Relaxed point defects in Al2Mo3O12 (Pbcn)

Each is one defect in a periodic cell, named by the atoms that it adds and removes. Nearby atoms may have rearranged, and its site needn't be the most stable one. Unless it was free, the lattice is the bulk crystal's, which may come from another functional.

O in place of one Mo atom (Al8Mo11O49, charge -3, atomic moments summing to 0.9 μB), loosely relaxed in r2SCAN:
68
Lattice="0 9.0476 0 0 0 9.1303 12.541 0 0" pbc="T T T"
Al 4.931 6.714 0.284
Al 1.622 1.93 0.435
O 12.285 1.626 0.452
O 8.183 3.829 0.641
O 6.583 6.053 0.665
O 10.665 8.361 0.942
Mo 10.742 1.075 1.03
Mo 8.378 5.579 0.986
O 7.19 1.361 1.089
O 10.265 5.669 1.087
O 5.249 8.277 1.356
O 1.923 0.368 1.472
O 4.134 5.829 1.784
O 1.705 2.631 2.095
Mo 6.395 0.257 2.203
O 10.554 1.735 2.665
O 8.202 5.783 2.791
O 0.066 4.688 2.961
O 7.609 8.33 3.024
Mo 1.788 1.077 3.221
O 0.727 5.843 3.224
O 5.535 1.204 3.398
Mo 4.412 5.525 3.486
O 4.708 3.803 3.744
O 5.841 6.451 3.93
O 1.75 8.364 3.864
O 0.255 1.579 4.044
O 11.754 4.271 3.957
O 3.158 1.664 4.235
Al 7.718 6.804 4.181
Al 11.212 2.388 4.359
O 3.063 6.076 4.482
O 9.484 3.148 4.574
O 9.444 7.241 4.744
Al 4.787 2.222 4.79
Al 1.394 6.839 4.846
O 12.208 7.468 5.113
O 10.538 0.811 5.187
O 6.638 2.718 5.15
O 7.759 5.341 5.385
Mo 8.099 3.624 5.548
O 7.152 7.949 5.57
Mo 10.681 8.152 5.602
O 5.057 0.774 6.033
O 0.967 5.231 5.959
O 11.698 3.013 6.121
O 4.175 3.223 6.288
O 1.924 7.545 6.521
Mo 6.299 8.83 6.814
Mo 12.513 4.277 7.062
O 8.458 3.272 7.224
O 10.602 7.988 7.354
O 7.432 0.84 7.652
O 11.283 5.371 7.741
O 5.526 7.696 7.904
Mo 4.459 3.487 8.019
O 1.707 0.756 8.095
Mo 1.754 8.021 8.218
O 0.969 3.51 8.312
O 4.432 5.215 8.333
O 6.074 2.926 8.389
O 8.797 6.753 8.712
Al 7.84 2.363 8.759
O 0.246 7.305 8.796
Al 10.646 6.83 8.873
O 9.528 1.697 9.05
O 3.339 2.597 9.047
O 3.197 7.382 9.012

Al in place of one O atom (Al9Mo12O47, charge +1, atomic moments summing to 1.7 μB), loosely relaxed in r2SCAN:
68
Lattice="0 9.0476 0 0 0 9.1303 12.541 0 0" pbc="T T T"
O 9.304 6.1 0.045
O 9.506 1.733 0.078
Al 1.407 2.331 0.184
O 2.995 7.473 0.214
Al 4.748 6.772 0.283
O 12.32 1.543 0.626
O 6.526 6.379 0.704
O 7.864 3.777 0.846
O 10.676 8.24 0.753
Mo 10.719 0.921 1.059
O 7.143 1.23 1.08
Mo 8.028 5.51 1.091
O 11.755 5.803 1.09
Al 3.024 8.99 1.255
O 1.133 3.657 1.41
O 4.801 8.584 1.522
O 4.223 5.858 1.818
Mo 12.5 4.707 2.243
Mo 6.302 0.309 2.291
O 10.366 1.179 2.761
O 8.397 5.806 2.78
O 11.24 3.687 2.915
O 7.364 8.203 3.054
Mo 1.869 0.873 3.531
O 5.673 1.379 3.489
Mo 4.484 5.481 3.526
O 0.788 5.592 3.512
O 0.259 1.657 3.655
O 4.534 3.743 3.735
O 1.628 8.127 3.666
O 6.036 6.142 4.003
Al 11.079 2.231 4.158
Al 7.792 6.799 4.282
O 3.239 1.592 4.354
O 3.213 6.169 4.519
O 9.471 7.535 4.548
O 9.345 2.813 4.653
Al 1.471 6.754 4.846
Al 4.839 2.323 4.908
O 6.543 3.028 5.303
O 12.243 7.308 5.253
O 10.936 0.82 5.408
O 8.189 5.363 5.401
O 11.764 3.412 5.473
Mo 10.734 8.126 5.619
Mo 8.154 3.624 5.664
O 7.102 7.804 5.726
O 5.166 0.848 6.033
O 1.247 5.373 6.138
O 2.194 7.878 6.289
O 4.071 3.257 6.363
Mo 0.012 4.285 6.761
Mo 6.281 8.84 6.879
O 10.346 7.738 7.296
O 8.432 3.319 7.379
O 7.477 0.818 7.66
O 11.384 5.248 7.658
O 0.814 3.097 7.807
Mo 1.739 8.035 7.969
Mo 4.424 3.602 8.05
O 5.349 7.919 8.076
O 4.499 5.358 8.271
O 5.963 2.869 8.446
O 0.172 7.436 8.394
Al 7.781 2.309 8.803
Al 10.983 6.751 8.778
O 2.125 0.666 8.94
O 3.178 2.937 9.111

Al in place of one O atom (Al9Mo12O47, charge +3), loosely relaxed in r2SCAN:
68
Lattice="0 9.0476 0 0 0 9.1303 12.541 0 0" pbc="T T T"
O 9.294 6.028 0.026
O 9.519 1.819 0.132
Al 1.271 2.381 0.159
Al 4.767 6.709 0.242
O 3.256 2.54 0.344
O 12.31 1.504 0.574
O 6.539 6.51 0.69
O 10.59 8.255 0.712
O 7.703 3.803 0.816
Mo 10.699 0.918 1.059
Mo 7.981 5.527 1.069
Al 3.254 0.878 1.174
O 7.223 1.203 1.174
O 11.703 5.878 1.162
O 1.072 3.72 1.331
O 4.654 8.838 1.32
O 4.248 6.019 1.884
Mo 6.205 0.341 2.274
Mo 12.487 4.77 2.259
O 10.474 1.187 2.779
O 8.346 5.846 2.756
O 11.265 3.746 2.99
O 7.119 8.186 3.121
O 5.524 1.476 3.389
O 0.885 5.651 3.458
Mo 1.846 0.941 3.576
Mo 4.432 5.544 3.592
O 0.343 1.818 3.693
O 1.661 8.274 3.708
O 4.31 3.799 3.846
O 6.019 6.043 4.103
Al 11.04 2.276 4.212
Al 7.769 6.78 4.3
O 3.154 1.572 4.517
O 9.412 7.621 4.505
O 3.223 6.358 4.579
O 9.314 2.778 4.686
Al 1.439 6.783 4.85
Al 4.823 2.36 4.938
O 12.202 7.303 5.097
O 6.482 3.115 5.238
O 11.003 0.823 5.406
O 8.261 5.358 5.403
O 11.761 3.422 5.536
Mo 10.721 8.128 5.563
Mo 8.114 3.628 5.659
O 7.112 7.75 5.772
O 5.258 0.86 5.989
O 1.231 5.429 6.121
O 1.968 7.961 6.36
O 4.023 3.134 6.53
Mo 0.069 4.293 6.779
Mo 6.289 8.8 6.892
O 10.403 7.657 7.235
O 8.314 3.284 7.378
O 1.05 3.112 7.723
O 7.491 0.709 7.758
O 11.479 5.189 7.767
O 5.253 7.856 8.005
Mo 1.773 7.97 8.092
Mo 4.409 3.382 8.208
O 5.913 2.612 8.483
O 4.619 5.089 8.469
O 0.184 7.436 8.463
Al 7.8 2.268 8.832
Al 10.946 6.738 8.78
O 2.053 0.573 8.944
O 2.949 7.002 8.946

Al in place of one O atom (Al9Mo12O47, charge +5), loosely relaxed in r2SCAN:
68
Lattice="0 9.0476 0 0 0 9.1303 12.541 0 0" pbc="T T T"
O 3.238 2.761 0.134
O 9.39 1.628 0.227
O 12.29 1.575 0.337
Al 1.394 2.303 0.293
Al 4.769 6.717 0.254
O 6.499 6.169 0.499
O 10.746 8.256 0.74
O 7.98 3.78 0.896
Mo 10.776 0.924 1.021
Mo 8.058 5.541 1.012
O 1.028 3.86 1.113
O 11.522 5.801 1.138
O 6.838 1.401 1.348
O 5.078 8.262 1.343
O 4.26 5.729 1.821
O 1.904 1.4 1.931
Mo 12.496 4.8 2.168
Mo 5.969 0.29 2.346
O 8.33 6.035 2.688
O 10.702 1.229 2.76
O 11.51 3.664 3.117
O 0.949 5.818 3.198
O 7.08 8.414 3.276
Mo 2.584 0.832 3.417
O 4.469 1.056 3.437
Mo 4.494 5.363 3.526
O 2.143 8.248 3.594
O 4.33 3.579 3.866
O 6.037 6.01 4.028
Al 10.771 2.356 4.199
Al 7.819 6.824 4.292
O 3.244 6.132 4.483
O 9.505 7.621 4.498
O 9.08 2.782 4.585
Al 1.499 6.715 4.704
O 1.979 1.631 4.92
O 12.385 7.505 4.93
Al 4.896 2.394 5.09
O 11.042 0.916 5.306
O 8.276 5.389 5.431
O 6.39 3.229 5.477
Mo 10.847 8.203 5.468
O 11.482 3.368 5.643
Mo 8.091 3.681 5.741
O 0.991 5.271 5.8
O 7.215 7.793 5.786
O 5.222 0.797 5.865
O 2.129 7.58 6.338
O 3.74 2.838 6.514
Al 2.152 1.977 6.654
Mo 12.459 4.287 6.734
Mo 6.285 8.784 6.877
O 10.606 7.752 7.155
O 8.418 3.265 7.413
O 1.107 3.089 7.581
O 11.457 5.257 7.747
O 7.301 0.793 7.85
O 5.285 7.766 7.895
O 1.982 0.836 8.003
Mo 1.845 7.991 8.004
Mo 4.388 3.514 8.188
O 4.34 5.236 8.283
O 5.97 2.947 8.509
O 0.296 7.424 8.49
Al 10.964 6.807 8.754
Al 7.761 2.309 8.923
O 9.256 6.19 9.031
O 3.013 7.329 9.112

Al in place of one O atom (Al9Mo12O47, charge -1, atomic moments summing to 3.5 μB), loosely relaxed in r2SCAN:
68
Lattice="0 9.0476 0 0 0 9.1303 12.541 0 0" pbc="T T T"
O 9.528 1.738 0.027
O 9.352 6.146 0.088
Al 1.442 2.349 0.194
O 2.978 7.477 0.291
Al 4.737 6.878 0.367
O 12.313 1.599 0.633
O 6.538 6.367 0.73
O 10.721 8.262 0.748
O 7.925 3.791 0.814
Mo 10.722 0.943 1.044
O 7.132 1.191 0.957
Mo 8.056 5.525 1.097
O 11.772 5.785 1.092
Al 3.036 8.967 1.336
O 1.177 3.653 1.436
O 4.793 8.537 1.515
O 4.222 5.794 1.812
Mo 12.513 4.691 2.245
Mo 6.366 0.3 2.294
O 10.318 1.199 2.739
O 8.395 5.749 2.804
O 11.243 3.67 2.904
O 7.526 8.235 3.097
Mo 4.486 5.439 3.516
O 0.762 5.562 3.537
O 1.624 8.042 3.549
Mo 1.858 0.802 3.621
O 5.586 1.201 3.622
O 0.214 1.594 3.66
O 4.603 3.699 3.702
O 6.012 6.174 3.983
Al 11.08 2.202 4.146
Al 7.761 6.829 4.255
O 3.142 1.675 4.449
O 3.188 6.08 4.502
O 9.355 2.852 4.632
O 9.478 7.451 4.573
Al 4.823 2.27 4.892
Al 1.477 6.769 4.852
O 12.212 7.293 5.212
O 6.556 2.967 5.308
O 10.858 0.803 5.396
O 8.111 5.366 5.397
O 11.76 3.369 5.477
Mo 10.714 8.099 5.627
Mo 8.143 3.623 5.655
O 7.063 7.823 5.715
O 5.073 0.875 6.142
O 1.204 5.34 6.108
O 2.104 7.884 6.184
O 4.13 3.362 6.324
Mo 12.53 4.266 6.765
Mo 6.271 8.873 6.88
O 10.292 7.716 7.293
O 8.45 3.336 7.369
O 7.508 0.87 7.568
O 11.327 5.208 7.639
O 0.806 3.095 7.824
Mo 4.454 3.706 8.02
Mo 1.786 8.11 7.952
O 5.41 7.947 8.111
O 4.541 5.453 8.285
O 0.161 7.388 8.315
O 5.986 2.951 8.419
Al 7.777 2.307 8.794
Al 11.061 6.774 8.757
O 2.182 0.728 9.091
O 3.183 3.052 9.052

Al in place of one O atom (Al9Mo12O47, charge -3, atomic moments summing to 1.8 μB), loosely relaxed in r2SCAN:
68
Lattice="0 9.0476 0 0 0 9.1303 12.541 0 0" pbc="T T T"
Al 1.425 2.205 0.143
O 9.341 1.664 0.383
Al 4.717 6.84 0.39
O 12.258 1.48 0.583
O 6.496 6.235 0.734
O 10.673 8.187 0.794
O 7.893 3.767 0.924
O 6.688 1.321 1.119
Mo 8.051 5.515 1.11
O 11.636 5.727 1.089
Mo 10.711 0.862 1.171
O 2.35 1.197 1.401
O 1.091 3.586 1.383
O 4.815 8.222 1.585
O 4.116 5.72 1.798
Mo 12.475 4.647 2.22
Mo 6.008 0.317 2.434
O 8.436 5.854 2.797
Mo 2.864 0.407 2.904
O 10.627 1.071 2.946
O 11.273 3.565 3.023
O 7.187 8.157 3.053
O 0.828 5.689 3.344
Mo 4.482 5.353 3.492
O 4.665 3.616 3.601
O 2.28 7.931 3.621
O 5.994 1.401 3.868
O 6.017 6.049 4.01
Al 10.701 2.351 4.302
Al 7.737 6.854 4.273
O 3.292 1.616 4.448
O 8.94 2.704 4.465
Al 1.535 1.935 4.562
O 3.201 5.811 4.602
O 9.426 7.622 4.561
Al 1.512 6.684 4.768
Al 4.9 2.325 4.971
O 12.341 7.539 4.974
O 8.243 5.437 5.439
O 10.943 0.946 5.488
Mo 10.786 8.207 5.541
O 6.459 3.258 5.562
O 11.062 3.529 5.658
O 7.02 7.854 5.71
Mo 8.147 3.684 5.761
O 0.994 5.316 5.935
O 5.106 0.953 6.288
O 4.031 3.411 6.251
O 2.125 7.66 6.27
Mo 12.376 4.22 6.709
Mo 6.288 8.875 6.952
O 10.473 7.764 7.237
O 8.438 3.268 7.476
O 11.347 5.318 7.661
O 7.525 0.803 7.759
O 0.62 3.147 7.889
O 1.731 0.798 8.04
Mo 4.411 3.689 7.956
Mo 1.781 8.077 7.956
O 5.453 7.876 8.13
O 4.53 5.419 8.278
O 5.943 2.945 8.407
O 0.222 7.435 8.466
Al 11.016 6.753 8.759
Al 7.656 2.278 8.938
O 3.092 3.008 8.884
O 2.997 7.378 9.029
O 9.256 6.16 9.121

Al in place of one O atom (Al9Mo12O47, charge +2, atomic moments summing to 0.9 μB), loosely relaxed in r2SCAN:
68
Lattice="0 9.0476 0 0 0 9.1303 12.541 0 0" pbc="T T T"
O 9.298 6.104 0.042
O 9.501 1.724 0.091
Al 1.39 2.342 0.138
O 2.995 7.47 0.212
Al 4.753 6.747 0.275
O 12.332 1.528 0.617
O 6.521 6.381 0.711
O 10.695 8.227 0.748
O 7.863 3.782 0.851
Mo 10.727 0.908 1.046
O 7.142 1.24 1.107
Mo 8.025 5.516 1.096
O 11.773 5.77 1.057
Al 3.065 9.008 1.175
O 1.151 3.618 1.426
O 4.785 8.616 1.534
O 4.22 5.859 1.824
Mo 12.521 4.705 2.228
Mo 6.292 0.333 2.315
O 10.433 1.171 2.763
O 8.398 5.825 2.783
O 11.264 3.692 2.914
O 7.346 8.223 3.07
Mo 1.853 0.856 3.545
O 5.657 1.407 3.503
Mo 4.483 5.472 3.529
O 0.813 5.628 3.477
O 0.339 1.725 3.632
O 4.486 3.73 3.753
O 1.693 8.193 3.758
O 6.037 6.122 4.002
Al 11.035 2.257 4.158
Al 7.793 6.799 4.294
O 3.197 1.567 4.378
O 3.213 6.184 4.513
O 9.322 2.812 4.643
O 9.475 7.551 4.55
Al 4.843 2.34 4.941
Al 1.474 6.691 4.883
O 12.267 7.312 5.215
O 6.527 3.053 5.323
O 10.992 0.827 5.376
O 11.752 3.418 5.446
O 8.198 5.37 5.413
Mo 10.756 8.134 5.599
Mo 8.147 3.632 5.673
O 7.095 7.805 5.732
O 5.155 0.848 6.034
O 1.246 5.351 6.149
O 2.19 7.861 6.286
O 4.04 3.243 6.374
Mo 12.524 4.28 6.75
Mo 6.272 8.837 6.886
O 10.379 7.752 7.276
O 8.434 3.316 7.382
O 11.356 5.245 7.636
O 7.46 0.816 7.677
O 0.785 3.084 7.781
Mo 1.732 8.019 7.964
Mo 4.414 3.586 8.059
O 5.334 7.916 8.081
O 4.479 5.34 8.277
O 0.179 7.407 8.387
O 5.957 2.864 8.452
Al 7.78 2.315 8.808
Al 10.966 6.741 8.764
O 2.113 0.666 8.93
O 3.17 2.908 9.123

Al in place of one O atom (Al9Mo12O47, charge +4, atomic moments summing to 0.9 μB), loosely relaxed in r2SCAN:
68
Lattice="0 9.0476 0 0 0 9.1303 12.541 0 0" pbc="T T T"
O 3.203 2.918 0.139
O 9.434 1.706 0.173
O 12.32 1.507 0.283
Al 1.426 2.275 0.259
Al 4.776 6.771 0.321
O 6.515 6.219 0.597
O 10.661 8.276 0.733
O 7.987 3.791 0.885
Mo 10.781 0.944 0.986
Mo 8.075 5.546 1.038
O 0.915 3.813 1.066
O 11.522 5.856 1.189
O 6.913 1.379 1.311
O 5.041 8.287 1.426
O 2.017 1.34 1.776
O 4.187 5.747 1.801
Mo 12.475 4.785 2.174
Mo 6.038 0.306 2.357
O 10.715 1.255 2.727
O 8.372 6.007 2.716
O 11.463 3.679 3.128
O 0.983 5.734 3.214
Mo 2.661 0.698 3.27
O 7.159 8.405 3.263
O 4.672 1.117 3.444
Mo 4.443 5.407 3.515
O 1.934 8.252 3.7
O 4.278 3.661 3.85
O 6.009 6.046 3.962
Al 10.756 2.341 4.202
Al 7.747 6.813 4.294
O 3.234 6.201 4.509
O 9.062 2.747 4.554
O 9.439 7.58 4.572
Al 1.472 6.71 4.713
O 2.653 1.658 4.94
O 12.292 7.373 4.939
Al 4.67 2.289 4.997
O 11.052 0.871 5.27
O 6.325 3.013 5.313
O 8.113 5.317 5.38
Mo 10.812 8.161 5.485
O 11.461 3.355 5.649
Mo 7.965 3.596 5.661
O 1.009 5.227 5.794
O 7.103 7.792 5.776
O 5.068 0.794 6.026
O 2.046 7.557 6.383
Al 2.324 1.994 6.633
O 3.816 3.03 6.585
Mo 12.477 4.253 6.731
Mo 6.238 8.811 6.906
O 10.6 7.74 7.183
O 8.318 3.249 7.344
O 1.123 3.026 7.511
O 7.338 0.799 7.818
O 11.541 5.247 7.795
O 2.086 0.861 7.995
O 5.303 7.82 8.001
Mo 1.832 8.027 8.038
Mo 4.425 3.617 8.24
O 4.44 5.342 8.288
O 5.977 2.949 8.562
O 0.27 7.513 8.562
Al 10.974 6.81 8.778
Al 7.748 2.307 8.907
O 9.273 6.172 9.037
O 2.994 7.336 9.125

Al in place of one O atom (Al9Mo12O47, charge -2, atomic moments summing to 0.9 μB), loosely relaxed in r2SCAN:
68
Lattice="0 9.0476 0 0 0 9.1303 12.541 0 0" pbc="T T T"
O 9.264 6.159 0.002
Al 1.436 2.202 0.148
O 9.35 1.664 0.375
Al 4.718 6.846 0.395
O 12.258 1.488 0.594
O 6.499 6.239 0.734
O 10.681 8.193 0.785
O 7.898 3.773 0.909
O 6.694 1.322 1.117
Mo 8.048 5.518 1.111
O 11.646 5.722 1.094
Mo 10.714 0.865 1.165
O 2.347 1.202 1.408
O 1.086 3.604 1.377
O 4.811 8.229 1.589
O 4.113 5.723 1.798
Mo 12.476 4.647 2.22
Mo 6.008 0.323 2.432
O 8.436 5.853 2.798
Mo 2.857 0.403 2.907
O 10.621 1.086 2.934
O 11.272 3.587 3.024
O 7.188 8.163 3.052
O 0.822 5.668 3.352
Mo 4.481 5.354 3.491
O 4.658 3.618 3.6
O 2.266 7.925 3.621
O 5.995 1.408 3.867
O 6.016 6.048 4.012
Al 10.711 2.353 4.302
Al 7.727 6.86 4.266
O 3.283 1.612 4.451
O 8.952 2.708 4.495
Al 1.527 1.927 4.567
O 3.2 5.808 4.603
O 9.427 7.632 4.554
Al 1.52 6.68 4.769
Al 4.888 2.322 4.963
O 12.324 7.52 4.981
O 8.239 5.434 5.44
O 10.912 0.923 5.475
Mo 10.78 8.193 5.54
O 6.459 3.27 5.552
O 11.085 3.52 5.659
O 7.033 7.857 5.719
Mo 8.132 3.69 5.759
O 0.996 5.312 5.942
O 5.115 0.95 6.281
O 4.036 3.412 6.255
O 2.115 7.66 6.276
Mo 12.385 4.215 6.718
Mo 6.29 8.875 6.953
O 10.484 7.748 7.225
O 8.446 3.265 7.457
O 11.349 5.311 7.662
O 7.528 0.801 7.754
O 0.617 3.139 7.896
O 1.733 0.789 8.048
Mo 4.412 3.694 7.958
Mo 1.778 8.073 7.958
O 5.451 7.882 8.127
O 4.525 5.422 8.281
O 5.947 2.95 8.393
O 0.225 7.426 8.464
Al 11.017 6.747 8.762
Al 7.654 2.275 8.937
O 3.096 3.009 8.885
O 2.995 7.392 9.03

Al in place of one Mo atom (Al9Mo11O48, charge -3), loosely relaxed in r2SCAN:
68
Lattice="0 9.0476 0 0 0 9.1303 12.541 0 0" pbc="T T T"
O 9.45 1.625 0.048
O 9.33 6.134 0.074
Al 4.755 6.792 0.328
Al 1.528 2.188 0.437
O 12.201 1.657 0.61
O 6.541 6.133 0.687
O 8.019 3.69 0.86
O 10.721 8.23 0.87
Mo 10.696 0.936 1.106
O 7.066 1.213 1.067
Mo 8.096 5.431 1.101
O 11.728 5.816 1.154
O 1.15 3.77 1.453
O 5.12 8.199 1.526
O 2.1 1.188 1.704
O 4.116 5.746 1.743
Mo 6.311 0.195 2.288
Mo 12.508 4.732 2.317
O 10.291 1.272 2.779
O 8.422 5.734 2.803
O 11.224 3.756 3.029
O 7.55 8.217 3.029
Al 1.786 0.91 3.42
O 5.567 1.176 3.513
Mo 4.467 5.451 3.456
O 0.765 5.679 3.553
O 4.679 3.727 3.68
O 1.746 8.228 3.724
O 0.239 1.66 3.801
O 6.005 6.236 3.848
Al 11.219 2.222 4.213
Al 7.774 6.777 4.247
O 3.031 1.649 4.409
O 3.226 6.054 4.523
O 9.351 2.858 4.659
O 9.477 7.364 4.659
Al 4.579 2.188 4.808
Al 1.521 6.92 4.791
O 6.554 2.812 5.252
O 12.252 7.408 5.335
O 10.737 0.799 5.433
O 7.967 5.305 5.379
Mo 8.086 3.552 5.643
O 7.069 7.831 5.635
O 11.701 3.349 5.681
Mo 10.707 8.115 5.697
O 5.059 0.803 6.109
O 1.204 5.361 6.084
O 4.172 3.316 6.308
O 2.17 7.747 6.408
Mo 6.268 8.831 6.843
Mo 0.032 4.315 6.864
O 8.405 3.286 7.37
O 10.357 7.807 7.408
O 7.483 0.807 7.608
O 11.384 5.356 7.69
Mo 4.465 3.622 8.009
O 0.827 3.301 8.051
O 5.51 7.824 8.068
Mo 1.827 8.176 8.066
O 1.771 0.875 8.167
O 4.554 5.374 8.254
O 6.013 2.886 8.455
O 0.251 7.496 8.488
Al 7.765 2.254 8.798
Al 11.082 6.801 8.847
O 3.215 2.951 9.015
O 3.095 7.463 9.076

Mo in place of one O atom (Al8Mo13O47, charge +2, atomic moments summing to 1.7 μB), loosely relaxed in r2SCAN:
68
Lattice="0 9.0476 0 0 0 9.1303 12.541 0 0" pbc="T T T"
O 9.392 1.49 0.057
O 3.31 2.412 0.15
O 9.33 6.238 0.128
O 3.08 7.462 0.12
Al 1.266 2.437 0.235
Al 4.769 6.66 0.312
O 12.104 1.93 0.626
Mo 3.087 0.347 0.674
O 6.506 6.186 0.683
O 8.063 3.755 0.814
O 10.976 8.271 0.813
O 11.772 5.649 1.034
Mo 10.698 0.946 1.075
Mo 8.079 5.483 1.11
O 7.059 1.363 1.16
O 4.887 8.573 1.461
O 1.326 3.65 1.581
O 4.188 5.872 1.885
Mo 6.305 0.309 2.32
Mo 0.065 4.737 2.274
O 10.355 1.272 2.77
O 8.379 5.742 2.82
O 7.433 8.184 2.961
O 11.421 3.746 3.101
Mo 1.913 0.877 3.27
O 0.854 5.813 3.401
O 0.327 1.565 3.533
O 5.65 1.276 3.596
Mo 4.49 5.498 3.585
O 1.872 8.237 3.674
O 4.587 3.76 3.838
O 6.023 6.218 4.007
O 3.164 1.672 4.186
Al 11.072 2.265 4.205
Al 7.801 6.798 4.286
O 3.23 6.182 4.6
O 9.506 7.456 4.596
O 9.376 2.922 4.669
Al 1.517 6.835 4.845
Al 4.816 2.278 4.944
O 12.33 7.489 5.169
O 10.866 0.836 5.372
O 6.546 2.913 5.37
O 8.067 5.361 5.468
O 11.908 3.218 5.611
Mo 10.764 8.145 5.617
Mo 8.127 3.615 5.697
O 7.119 7.903 5.66
O 1.132 5.442 6.006
O 4.993 0.765 6.084
O 2.22 7.911 6.33
O 4.026 3.157 6.449
Mo 0.032 4.336 6.784
Mo 6.197 8.781 6.864
O 10.479 7.791 7.324
O 8.46 3.244 7.387
O 11.299 5.244 7.581
O 7.282 0.798 7.737
O 1.069 3.493 7.967
O 5.362 7.696 8.002
Mo 1.74 8.057 8.006
Mo 4.363 3.444 8.147
O 0.279 7.231 8.419
O 1.49 0.814 8.527
O 5.993 2.981 8.459
O 4.223 5.168 8.457
Al 7.775 2.28 8.817
Al 11.03 6.746 8.8

Mo in place of one O atom (Al8Mo13O47, charge +4), loosely relaxed in r2SCAN:
68
Lattice="0 9.0476 0 0 0 9.1303 12.541 0 0" pbc="T T T"
O 9.244 6.159 0.012
O 3.33 2.906 0.051
O 9.494 1.628 0.168
Al 1.498 2.396 0.337
Al 4.803 6.672 0.35
O 12.422 1.534 0.561
O 6.46 6.028 0.782
O 10.772 8.257 0.807
O 8.021 3.687 0.908
Mo 10.823 0.928 1.091
Mo 8.083 5.431 1.107
O 11.663 5.853 1.124
O 6.927 1.286 1.177
O 1.142 3.841 1.376
O 5.017 8.257 1.427
O 3.984 5.853 1.768
O 2.263 1.46 1.874
Mo 12.485 4.797 2.249
Mo 6.071 0.281 2.324
O 10.618 1.21 2.818
O 8.435 5.828 2.786
O 11.349 3.693 3.011
O 7.225 8.317 3.146
Mo 1.835 0.915 3.485
Mo 4.356 5.614 3.47
O 0.816 5.707 3.476
O 1.675 8.251 3.501
O 5.057 1.218 3.561
O 4.194 3.853 3.769
O 5.971 6.133 3.889
O 0.391 1.66 4.028
Al 7.799 6.789 4.207
Al 11.068 2.326 4.279
O 3.206 6.44 4.496
O 9.43 7.559 4.575
Al 4.936 2.585 4.686
O 9.351 2.95 4.676
Al 1.383 6.825 4.78
O 12.248 7.505 5.15
O 6.526 2.903 5.307
O 8.034 5.366 5.438
O 10.814 0.91 5.473
O 11.849 3.444 5.595
Mo 10.696 8.203 5.615
Mo 8.134 3.639 5.709
O 7.119 7.813 5.685
O 1.267 5.561 6.148
O 2.084 8.128 6.117
O 4.688 0.273 6.182
Mo 2.994 0.834 6.336
O 3.92 2.724 6.278
Mo 0.102 4.4 6.834
Mo 6.349 8.674 6.945
O 10.386 7.768 7.292
O 8.405 3.26 7.397
O 7.407 0.791 7.673
O 11.444 5.322 7.713
O 1.022 3.323 7.902
Mo 4.435 3.503 8.005
Mo 1.846 8.114 8.009
O 2.059 0.981 8.095
O 5.702 7.594 8.103
O 4.516 5.231 8.195
O 5.985 2.857 8.39
O 0.25 7.568 8.395
Al 10.96 6.795 8.796
O 3.148 7.354 8.845
Al 7.823 2.257 8.913

Mo in place of one O atom (Al8Mo13O47, charge +6), loosely relaxed in r2SCAN:
68
Lattice="0 9.0476 0 0 0 9.1303 12.541 0 0" pbc="T T T"
Al 0.859 2.365 0.094
O 9.387 5.973 0.124
O 3.035 7.785 0.082
O 9.248 1.14 0.151
Al 4.932 6.5 0.173
O 3.811 2.152 0.317
O 11.946 1.518 0.417
O 6.58 5.978 0.553
Mo 3.378 0.504 0.822
O 8.123 3.569 0.942
O 11.953 5.364 0.864
O 10.94 7.949 0.944
Mo 10.578 0.618 1.132
O 6.906 1.346 1.075
Mo 8.128 5.319 1.144
O 1.265 3.116 1.659
O 4.227 6.071 1.776
O 4.643 8.873 1.862
Mo 0.102 4.54 2.226
Mo 6.418 0.444 2.451
O 10.431 1.145 2.8
O 8.332 5.777 2.823
O 7.552 8.317 3.002
O 11.372 3.724 3.066
O 0.896 5.738 3.226
Mo 1.821 1.12 3.32
Mo 4.485 5.649 3.509
O 1.8 8.458 3.594
O 5.827 1.485 3.676
O 0.284 1.686 3.829
O 4.554 3.918 3.847
O 6.001 6.365 3.961
O 3.16 1.782 4.196
Al 10.929 2.251 4.258
Al 7.812 6.803 4.339
O 3.201 6.398 4.45
O 9.269 2.935 4.621
Al 1.424 6.831 4.644
O 9.478 7.483 4.67
Al 4.854 2.423 4.959
O 12.324 7.538 5.068
O 10.797 0.852 5.461
O 6.501 3.05 5.511
O 8.062 5.401 5.524
O 11.818 3.264 5.589
Mo 10.762 8.154 5.645
O 7.043 7.933 5.698
Mo 8.135 3.662 5.758
O 1.148 5.433 5.853
O 4.96 0.833 6.074
O 2.091 7.91 6.309
O 3.966 3.197 6.453
Mo 0.073 4.336 6.686
Mo 6.15 8.847 6.878
O 8.592 3.25 7.425
O 10.591 7.767 7.373
O 11.373 5.243 7.5
O 7.221 0.917 7.676
O 1.116 3.433 7.906
Mo 1.688 8.12 7.942
Mo 4.399 3.504 8.091
O 5.331 7.849 8.179
O 6.051 3.237 8.304
O 4.077 5.208 8.382
O 0.351 7.199 8.368
O 1.766 0.821 8.695
Al 7.893 2.259 8.79
Al 10.999 6.592 8.767
